Relaxed structures from a DFT study of a free-standing (001) film of 5 cation layers cut from non-polar orthorhombic (Pbcn) Hf0.5Zr0.5O2; indexed on a 5.0 × 5.7 × 5.2 Å cell, Hf and Zr in alternate planes, bare

They can include metastable forms, forms that only their symmetry keeps from distorting, and reference structures, such as a clean host or a free molecule. Many lattices were held, and may come from another functional. Learned potentials proposed many of the starting structures, and made any amorphous part.

A film (5 Hf, 20 O and 5 Zr atoms), relaxed in r2SCAN+rVV10:
30
Lattice="4.9509 0 0 0 5.6926 0 0 0 26.1" pbc="T T F"
O 3.545 2.416 6.989
O 3.381 5.27 6.98
Zr 2.412 3.801 7.827
Hf 4.505 0.95 7.872
O 1.149 2.141 8.619
O 0.772 5.008 8.643
O 3.609 0.671 9.61
O 3.273 3.513 9.611
Zr 2.124 1.82 10.431
Hf 4.719 4.681 10.423
O 1.037 3.414 11.341
O 0.841 0.556 11.377
O 3.548 5.08 12.121
O 3.278 2.231 12.151
Hf 4.637 1.019 13.047
Zr 2.159 3.898 13.047
O 1.043 2.231 13.945
O 0.77 5.079 13.973
O 3.482 0.559 14.718
O 3.284 3.416 14.753
Zr 2.199 1.822 15.666
Hf 4.551 4.683 15.672
O 0.714 0.671 16.487
O 1.047 3.514 16.482
O 3.544 5.014 17.449
O 3.17 2.146 17.478
Hf 4.766 0.952 18.222
Zr 1.904 3.807 18.267
O 0.774 2.419 19.103
O 0.931 5.27 19.12

A film (5 Hf, 20 O and 5 Zr atoms), relaxed in r2SCAN+rVV10:
30
Lattice="4.9509 0 0 0 5.6926 0 0 0 26.2" pbc="T T F"
O 3.638 1.461 7.034
O 3.255 4.296 7.013
Zr 2.387 0.15 7.827
Hf 4.497 3.008 7.885
O 1.222 1.905 8.584
O 0.666 4.734 8.596
O 3.166 0.351 9.67
O 3.682 3.202 9.681
Hf 4.707 4.875 10.45
Zr 2.115 2.019 10.458
O 1.126 3.614 11.343
O 0.728 0.755 11.358
O 3.601 5.059 12.229
O 3.209 2.217 12.257
Hf 4.613 1.053 13.128
Zr 2.169 3.931 13.137
O 1.014 2.286 14.011
O 0.785 5.14 14.042
O 3.461 0.572 14.798
O 3.291 3.428 14.839
Zr 2.18 1.845 15.732
Hf 4.554 4.71 15.74
O 1.052 3.548 16.55
O 0.693 0.705 16.558
O 3.551 5.014 17.524
O 3.145 2.144 17.553
Hf 4.752 0.966 18.299
Zr 1.902 3.82 18.34
O 0.743 2.451 19.17
O 0.947 5.301 19.187
